Relaxed crystal structures

K5ScO4 (Pmmn), relaxed in r2SCAN+rVV10:
{"group": "Pmmn", "origin": 2, "cell": {"a": 7.953, "b": 8.296, "c": 6.17}, "sites": [["K", "2a", 0.25, 0.25, 0.1661], ["K", "8g", 0.015, 0.561, 0.261], ["Sc", "2b", 0.25, 0.75, 0.7853], ["O", "4e", 0.25, 0.5453, 0.9603], ["O", "4f", 0.5362, 0.25, 0.3863]]}

CdSc2O4 (Fd-3m), relaxed in r2SCAN+rVV10:
{"group": "Fd-3m", "origin": 2, "cell": {"a": 8.973}, "sites": [["Cd", "8a", 0.125, 0.125, 0.125], ["Sc", "16d", 0.5, 0.5, 0.5], ["O", "32e", 0.2654, 0.2654, 0.2654]]}

NdScO3 (Pnma), relaxed in r2SCAN+rVV10:
{"group": "Pnma", "cell": {"a": 5.785, "b": 7.993, "c": 5.565}, "sites": [["Nd", "4c", 0.0564, 0.25, 0.4847], ["Sc", "4a", 0, 0, 0], ["O", "4c", 0.4609, 0.25, 0.6077], ["O", "8d", 0.2, 0.5568, 0.6986]]}
